Relaxed structures: Fm-3m Na2S(111) on P-3m1 Sm2O2Se(01-11)

5 cells of Na2S(111) on 3 of Sm2O2Se(01-11), with [1-21] along [1-213]; the film is strained by +4.9% and −4.5% in the plane and +0.3% along its normal. The learned potential PET-MAD placed the film on the substrate, for up to three pairs of terminations. DFT then relaxed up to 6 Å on each side of the interface, with the rest of the substrate held and the rest of the film rigid, and the same atoms of each slab alone.

The interface (50 Na, 36 O, 25 S, 18 Se and 36 Sm atoms), relaxed in r2SCAN+rVV10:
165
Lattice="-1.9634 7.7195 0 -11.7804 0 0 0 0 48" pbc="T T F"
O -11.782 3.087 6.611
O -7.855 3.087 6.611
O -3.928 3.087 6.611
Se -9.817 7.395 7.03
Se -5.89 7.395 7.03
Se -1.963 7.395 7.03
Sm -9.819 2.127 7.133
Sm -5.892 2.127 7.133
Sm -1.965 2.127 7.133
Sm -11.782 5.106 7.489
Sm -7.855 5.106 7.489
Sm -3.928 5.106 7.489
O -9.818 4.166 8.185
O -5.891 4.166 8.185
O -1.964 4.166 8.185
O -9.816 1.567 9.302
O -5.889 1.567 9.302
O -1.962 1.567 9.302
Sm -11.781 0.562 9.973
Sm -7.854 0.562 9.973
Sm -3.927 0.562 9.973
Se -11.782 5.965 10.189
Se -7.855 5.965 10.189
Se -3.928 5.965 10.189
Sm -9.816 3.622 10.33
Sm -5.889 3.622 10.33
Sm -1.962 3.622 10.33
O -11.779 2.641 11.005
O -7.852 2.641 11.005
O -3.925 2.641 11.005
O -11.78 0.104 12.198
O -7.854 0.104 12.198
O -3.927 0.104 12.198
Sm -11.78 6.793 12.955
Sm -7.854 6.793 12.955
Sm -3.927 6.793 12.955
Se -9.817 4.494 13.089
Se -5.89 4.494 13.089
Se -1.963 4.494 13.089
Sm -11.78 2.196 13.224
Sm -7.854 2.196 13.224
Sm -3.927 2.196 13.224
O -9.817 1.165 13.981
O -5.89 1.165 13.981
O -1.963 1.165 13.981
O -11.78 6.325 15.25
O -7.854 6.325 15.25
O -3.927 6.325 15.25
Sm -9.817 5.295 16.008
Sm -5.89 5.295 16.008
Sm -1.963 5.295 16.008
Se -11.78 2.996 16.142
Se -7.854 2.996 16.142
Se -3.927 2.996 16.142
Sm -9.817 0.698 16.277
Sm -5.89 0.698 16.277
Sm -1.963 0.698 16.277
O -9.817 7.387 17.034
O -5.89 7.387 17.034
O -1.963 7.387 17.034
O -9.831 4.845 18.294
O -5.864 4.832 18.291
O -1.974 4.846 18.301
Sm -11.802 3.821 19.034
Sm -7.85 3.814 18.972
Se -5.882 1.489 19.139
Sm -3.907 3.804 19.062
Se -9.828 1.511 19.163
Se -1.96 1.496 19.203
Sm -9.827 6.922 19.357
Sm -5.856 6.91 19.35
Sm -1.987 6.927 19.38
O -7.843 5.896 20.042
O -11.796 5.917 20.084
O -3.922 5.864 20.142
O -7.841 3.272 21.174
O -3.91 3.247 21.303
O -11.818 3.317 21.266
Sm -5.895 2.2 21.919
Sm -9.809 2.387 21.936
Sm -1.927 2.315 22.114
Sm -7.815 5.319 22.266
Se -5.873 7.685 22.31
Se -11.769 0.07 22.401
Se -7.87 0.053 22.399
Sm -11.809 5.439 22.364
Sm -3.99 5.276 22.476
O -9.818 4.479 22.776
O -5.958 4.184 22.945
O -1.969 4.395 22.971
Na -3.232 0.014 25.041
Na -10.719 1.161 24.995
Na -9.489 6.16 25.006
Na -6.255 3.232 25.087
Na -1.937 4.539 25.198
S -1.385 1.973 25.767
S -8.787 3.522 25.84
S -4.437 5.197 25.804
S -5.685 0.554 25.934
S -11.942 6.48 25.901
Na -8.191 0.99 26.812
Na -3.883 2.531 26.838
Na -11.261 3.954 26.809
Na -7.02 5.688 26.836
Na -2.7 7.137 26.82
Na -5.623 0.504 28.696
Na -1.298 2.016 28.652
Na -8.73 3.559 28.659
Na -4.426 5.131 28.661
Na -11.884 6.609 28.674
S -8.147 0.978 29.627
S -3.808 2.551 29.616
S -11.274 4.046 29.613
S -6.949 5.622 29.615
S -2.637 7.166 29.608
Na -10.658 1.495 30.566
Na -6.338 3.039 30.566
Na -2.019 4.583 30.566
Na -9.48 6.127 30.566
Na -5.16 7.671 30.566
Na -8.102 0.989 32.423
Na -3.782 2.533 32.423
Na -11.243 4.077 32.423
Na -6.924 5.621 32.423
Na -2.604 7.165 32.423
S -10.623 1.5 33.369
S -6.304 3.044 33.369
S -1.984 4.588 33.369
S -9.445 6.132 33.369
S -5.126 7.676 33.369
Na -5.684 0.466 34.315
Na -1.364 2.01 34.315
Na -8.825 3.554 34.315
Na -4.506 5.098 34.315
Na -11.967 6.642 34.315
Na -10.589 1.504 36.171
Na -6.269 3.047 36.171
Na -1.95 4.591 36.171
Na -9.411 6.135 36.171
Na -5.091 7.679 36.171
S -5.649 0.471 37.117
S -1.33 2.014 37.117
S -8.791 3.558 37.117
S -4.471 5.102 37.117
S -11.932 6.646 37.117
Na -8.175 0.981 38.059
Na -3.856 2.525 38.059
Na -11.316 4.069 38.059
Na -6.997 5.613 38.059
Na -2.678 7.157 38.059
Na -5.614 0.479 39.89
Na -1.295 2.023 39.89
Na -8.756 3.567 39.89
Na -4.436 5.111 39.89
Na -11.897 6.655 39.89
S -8.126 0.993 40.874
S -3.806 2.537 40.874
S -11.267 4.081 40.874
S -6.948 5.625 40.874
S -2.628 7.169 40.874
Na -10.642 1.51 41.73
Na -6.323 3.054 41.73
Na -2.003 4.598 41.73
Na -9.464 6.142 41.73
Na -5.144 7.686 41.73

The strained slab of Fm-3m Na2S(111) alone (50 Na and 25 S atoms), relaxed in r2SCAN+rVV10:
75
Lattice="-1.9634 7.7195 0 -11.7804 0 0 0 0 30.24" pbc="T T F"
Na -3.138 -0.001 6.768
Na -10.596 1.539 6.77
Na -6.274 3.087 6.765
Na -1.957 4.631 6.767
Na -9.418 6.173 6.768
S -5.652 0.515 7.624
S -1.333 2.056 7.623
S -8.792 3.601 7.624
S -4.474 5.145 7.621
S -11.934 6.686 7.625
Na -8.163 1.029 8.609
Na -3.842 2.571 8.605
Na -11.308 4.113 8.607
Na -6.984 5.661 8.607
Na -2.667 7.202 8.608
Na -5.604 0.534 10.434
Na -1.283 2.072 10.435
Na -8.742 3.622 10.437
Na -4.428 5.163 10.433
Na -11.886 6.703 10.436
S -8.129 1.04 11.384
S -3.808 2.585 11.381
S -11.267 4.127 11.382
S -6.949 5.675 11.383
S -2.632 7.213 11.38
Na -3.193 0.008 12.312
Na -10.654 1.552 12.312
Na -6.335 3.095 12.312
Na -2.015 4.639 12.312
Na -9.476 6.183 12.312
Na -8.098 1.045 14.168
Na -3.779 2.589 14.168
Na -11.24 4.133 14.168
Na -6.92 5.677 14.168
Na -2.601 7.221 14.168
S -3.159 0.012 15.114
S -10.62 1.556 15.114
S -6.3 3.1 15.114
S -1.981 4.644 15.114
S -9.442 6.188 15.114
Na -5.68 0.522 16.06
Na -1.361 2.066 16.06
Na -8.821 3.61 16.06
Na -4.502 5.154 16.06
Na -11.963 6.698 16.06
Na -3.124 0.016 17.917
Na -10.585 1.56 17.917
Na -6.266 3.103 17.917
Na -1.946 4.647 17.917
Na -9.407 6.191 17.917
S -5.646 0.527 18.863
S -1.326 2.071 18.863
S -8.787 3.615 18.863
S -4.468 5.158 18.863
S -11.929 6.702 18.863
Na -8.171 1.038 19.805
Na -3.852 2.581 19.805
Na -11.313 4.125 19.805
Na -6.993 5.669 19.805
Na -2.674 7.213 19.805
Na -5.611 0.535 21.635
Na -1.291 2.079 21.635
Na -8.752 3.623 21.635
Na -4.433 5.167 21.635
Na -11.893 6.711 21.635
S -8.122 1.05 22.62
S -3.803 2.593 22.62
S -11.264 4.137 22.62
S -6.944 5.681 22.62
S -2.624 7.225 22.62
Na -3.177 0.022 23.475
Na -10.638 1.566 23.475
Na -6.319 3.11 23.475
Na -1.999 4.654 23.475
Na -9.46 6.198 23.475
